Relaxed structures: Pm-3m Ca3BiN(110) on Fm-3m SrF2(110)

3 cells of Ca3BiN(110) on 4 of SrF2(110), with [1-11] along [1-10]; the film is strained by −3.3% and −3.3% in the plane and +1.6% along its normal. The learned potential PET-MAD placed the film on the substrate, for up to three pairs of terminations. DFT then relaxed up to 6 Å on each side of the interface, with the rest of the substrate held and the rest of the film rigid, and the same atoms of each slab alone.

The interface (21 Bi, 63 Ca, 72 F, 21 N and 36 Sr atoms), relaxed in r2SCAN+rVV10:
213
Lattice="8.1655 0 0 0 11.5477 0 0 0 56" pbc="T T F"
F 2.042 1.354 7.077
F 6.125 1.354 7.077
F 2.042 4.419 7.07
F 6.125 4.419 7.07
F 2.042 7.128 7.077
F 6.125 7.128 7.077
F 2.042 10.193 7.07
F 6.125 10.193 7.07
Sr 0 0 7.205
Sr 4.083 0 7.205
Sr 0 5.774 7.205
Sr 4.083 5.774 7.205
Sr 2.04 2.887 9.029
Sr 6.123 2.887 9.029
Sr 2.04 8.661 9.029
Sr 6.123 8.661 9.029
F 0.001 1.447 9.117
F 4.084 1.447 9.117
F 0.001 4.326 9.116
F 4.083 4.326 9.116
F 0.001 7.221 9.117
F 4.084 7.221 9.117
F 0.001 10.1 9.116
F 4.083 10.1 9.116
F 2.042 1.446 11.12
F 6.125 1.446 11.12
F 2.042 4.326 11.118
F 6.125 4.326 11.118
F 2.042 7.22 11.12
F 6.125 7.22 11.12
F 2.042 10.1 11.118
F 6.125 10.1 11.118
Sr -0.001 0 11.154
Sr 4.082 0 11.154
Sr -0.001 5.774 11.154
Sr 4.082 5.774 11.154
F 0 1.444 13.175
F 4.083 1.444 13.175
Sr 2.041 2.887 13.175
Sr 6.124 2.887 13.175
F 0 4.33 13.175
F 4.083 4.33 13.175
F 0 7.217 13.175
F 4.083 7.217 13.175
Sr 2.041 8.661 13.175
Sr 6.124 8.661 13.175
F 0 10.104 13.175
F 4.083 10.104 13.175
Sr 0 0 15.217
Sr 4.083 0 15.217
F 2.041 1.444 15.217
F 6.124 1.444 15.217
F 2.041 4.33 15.217
F 6.124 4.33 15.217
Sr 0 5.774 15.217
Sr 4.083 5.774 15.217
F 2.041 7.217 15.217
F 6.124 7.217 15.217
F 2.041 10.104 15.217
F 6.124 10.104 15.217
F 0 1.444 17.258
F 4.083 1.444 17.258
Sr 2.041 2.887 17.258
Sr 6.124 2.887 17.258
F 0 4.33 17.258
F 4.083 4.33 17.258
F 0 7.217 17.258
F 4.083 7.217 17.258
Sr 2.041 8.661 17.258
Sr 6.124 8.661 17.258
F 0 10.104 17.258
F 4.083 10.104 17.258
F 2.024 10.191 19.226
Sr 4.096 0.027 19.257
F 2.016 1.469 19.341
F 1.987 4.31 19.343
F 6.187 4.306 19.31
Sr 0.005 5.729 19.264
Sr 4.088 5.729 19.334
F 2.075 7.217 19.274
F 6.131 7.177 19.295
F 6.127 10.099 19.283
Sr 8.136 0.051 19.354
F 6.12 1.477 19.368
F 4.112 4.161 21.133
F 0.122 7.247 21.223
Sr 2.018 8.788 21.167
F 4.136 9.979 21.195
F 4.015 1.31 21.344
Sr 6.184 8.566 21.31
F 8.06 10.099 21.312
F 4.106 7.2 21.435
Sr 2.085 2.834 21.471
Sr 6.066 2.881 21.466
F 8.133 4.322 21.49
F 8.152 1.438 21.556
Sr 0.591 5.933 23.144
F 1.82 10.341 23.137
F 2.458 4.581 23.201
Sr 4.051 11.228 23.213
F 2.15 7.706 23.32
F 5.758 1.322 23.389
F 6.492 6.784 23.374
F 6.08 9.764 23.47
Sr 7.8 11.53 23.691
F 2.39 1.469 23.756
F 5.277 4.204 23.803
Sr 4.092 6.322 23.76
Ca 4.148 2.444 24.949
Ca 1.731 9.23 25.113
Ca 6.684 5.329 25.293
Ca 6.553 8.753 25.905
N 0.107 10.477 26.081
Ca 1.426 1.073 26.353
N 5.316 6.6 26.404
Bi 1.156 6.611 26.577
Bi 4.048 10.661 26.566
Bi 6.79 2.721 26.728
N 2.833 2.873 26.709
Ca 3.81 4.894 26.971
Ca 4.038 7.829 28.14
Ca 6.742 11.495 28.145
Ca 1.201 3.754 28.247
Ca 1.227 9.594 28.283
Ca 4.045 1.873 28.367
Ca 6.724 5.829 28.413
Bi 1.304 0.898 30.024
N 5.424 0.889 30.045
Ca 6.768 2.821 30.043
Ca 1.334 6.69 30.021
N 2.656 8.633 29.958
Bi 6.741 8.649 30.013
Ca 4.032 10.553 30.038
Bi 4.025 4.796 30.114
N 8.101 4.788 30.052
Ca 4.038 1.882 31.774
Ca 1.316 3.806 31.774
Ca 6.76 5.731 31.774
Ca 4.038 7.656 31.774
Ca 1.316 9.58 31.774
Ca 6.76 11.505 31.774
Ca 1.316 0.919 33.525
N 2.677 2.844 33.525
Bi 6.76 2.844 33.525
Ca 4.038 4.769 33.525
Bi 1.316 6.693 33.525
N 5.399 6.693 33.525
Ca 6.76 8.618 33.525
Bi 4.038 10.543 33.525
N 8.121 10.543 33.525
Ca 4.038 1.882 35.276
Ca 1.316 3.806 35.276
Ca 6.76 5.731 35.276
Ca 4.038 7.656 35.276
Ca 1.316 9.58 35.276
Ca 6.76 11.505 35.276
Bi 1.316 0.919 37.027
N 5.399 0.919 37.027
Ca 6.76 2.844 37.027
Bi 4.038 4.769 37.027
N 8.121 4.769 37.027
Ca 1.316 6.693 37.027
N 2.677 8.618 37.027
Bi 6.76 8.618 37.027
Ca 4.038 10.543 37.027
Ca 4.038 1.882 38.778
Ca 1.316 3.806 38.778
Ca 6.76 5.731 38.778
Ca 4.038 7.656 38.778
Ca 1.316 9.58 38.778
Ca 6.76 11.505 38.778
Ca 1.316 0.919 40.529
N 2.677 2.844 40.529
Bi 6.76 2.844 40.529
Ca 4.038 4.769 40.529
Bi 1.316 6.693 40.529
N 5.399 6.693 40.529
Ca 6.76 8.618 40.529
Bi 4.038 10.543 40.529
N 8.121 10.543 40.529
Ca 4.038 1.882 42.28
Ca 1.316 3.806 42.28
Ca 6.76 5.731 42.28
Ca 4.038 7.656 42.28
Ca 1.316 9.58 42.28
Ca 6.76 11.505 42.28
Bi 1.285 0.94 43.996
N 5.405 0.917 43.994
Ca 6.771 2.838 44.016
Bi 4.007 4.789 43.996
N 8.127 4.766 43.994
Ca 1.327 6.688 44.016
N 2.683 8.616 43.994
Bi 6.729 8.638 43.996
Ca 4.049 10.537 44.016
Ca 3.978 1.924 45.649
Ca 6.7 5.774 45.649
Ca 1.257 9.623 45.649
Ca 1.269 3.842 45.88
Ca 3.99 7.692 45.88
Ca 6.712 11.541 45.88
Bi 6.704 2.884 47.439
Bi 1.26 6.734 47.439
Bi 3.982 10.583 47.439
N 2.803 2.755 47.511
N 5.525 6.604 47.511
N 0.081 10.453 47.511
Ca 1.163 1.03 47.612
Ca 3.885 4.879 47.612
Ca 6.606 8.729 47.612
Ca 4.205 1.764 48.877
Ca 6.927 5.613 48.877
Ca 1.484 9.462 48.877

The strained slab of Pm-3m Ca3BiN(110) alone (21 Bi, 63 Ca and 21 N atoms), relaxed in r2SCAN+rVV10:
105
Lattice="8.1655 0 0 0 11.5477 0 0 0 38.4" pbc="T T F"
Ca 4.22 1.766 7.353
Ca 6.941 5.616 7.353
Ca 1.498 9.464 7.353
Ca 1.159 1.043 8.627
Ca 3.881 4.892 8.627
Ca 6.604 8.741 8.628
N 2.806 2.765 8.707
N 5.528 6.615 8.707
N 0.085 10.464 8.707
Bi 6.694 2.903 8.776
Bi 1.251 6.752 8.776
Bi 3.973 10.601 8.776
Ca 6.696 0.015 10.348
Ca 1.252 3.864 10.348
Ca 3.974 7.713 10.348
Ca 3.967 1.943 10.569
Ca 6.689 5.793 10.569
Ca 1.246 9.643 10.569
N 5.391 0.937 12.206
Bi 1.271 0.963 12.197
Ca 6.752 2.862 12.214
Bi 3.993 4.812 12.197
N 8.113 4.787 12.206
Ca 1.308 6.711 12.214
N 2.669 8.636 12.206
Bi 6.715 8.661 12.197
Ca 4.03 10.56 12.214
Ca 4.024 1.903 13.947
Ca 1.302 3.828 13.947
Ca 6.746 5.753 13.947
Ca 4.024 7.677 13.947
Ca 1.302 9.602 13.947
Ca 6.746 11.526 13.947
Ca 1.302 0.941 15.698
N 2.663 2.865 15.698
Bi 6.746 2.865 15.698
Ca 4.024 4.79 15.698
Bi 1.302 6.715 15.698
N 5.385 6.715 15.698
Ca 6.746 8.639 15.698
Bi 4.024 10.564 15.698
N 8.107 10.564 15.698
Ca 4.024 1.903 17.45
Ca 1.302 3.828 17.45
Ca 6.746 5.753 17.45
Ca 4.024 7.677 17.45
Ca 1.302 9.602 17.45
Ca 6.746 11.526 17.45
Bi 1.302 0.941 19.2
N 5.385 0.941 19.2
Ca 6.746 2.865 19.2
Bi 4.024 4.79 19.2
N 8.107 4.79 19.2
Ca 1.302 6.715 19.2
N 2.663 8.639 19.2
Bi 6.746 8.639 19.2
Ca 4.024 10.564 19.2
Ca 4.024 1.903 20.951
Ca 1.302 3.828 20.951
Ca 6.746 5.753 20.951
Ca 4.024 7.677 20.951
Ca 1.302 9.602 20.951
Ca 6.746 11.526 20.951
Ca 1.302 0.941 22.702
N 2.663 2.865 22.702
Bi 6.746 2.865 22.702
Ca 4.024 4.79 22.702
Bi 1.302 6.715 22.702
N 5.385 6.715 22.702
Ca 6.746 8.639 22.702
Bi 4.024 10.564 22.702
N 8.107 10.564 22.702
Ca 4.024 1.903 24.453
Ca 1.302 3.828 24.453
Ca 6.746 5.753 24.453
Ca 4.024 7.677 24.453
Ca 1.302 9.602 24.453
Ca 6.746 11.526 24.453
N 5.391 0.939 26.168
Bi 1.271 0.961 26.17
Ca 6.757 2.86 26.189
Bi 3.993 4.811 26.17
N 8.113 4.788 26.168
Ca 1.313 6.709 26.189
N 2.67 8.637 26.168
Bi 6.715 8.66 26.17
Ca 4.035 10.558 26.189
Ca 3.965 1.946 27.823
Ca 6.686 5.795 27.823
Ca 1.243 9.644 27.823
Ca 6.698 0.015 28.054
Ca 1.255 3.864 28.054
Ca 3.977 7.713 28.054
Bi 6.69 2.906 29.613
Bi 1.246 6.755 29.613
Bi 3.968 10.604 29.613
N 2.789 2.776 29.685
N 5.511 6.626 29.685
N 0.067 10.475 29.685
Ca 1.149 1.052 29.785
Ca 3.871 4.901 29.785
Ca 6.593 8.75 29.785
Ca 4.192 1.785 31.05
Ca 6.913 5.635 31.05
Ca 1.47 9.484 31.05
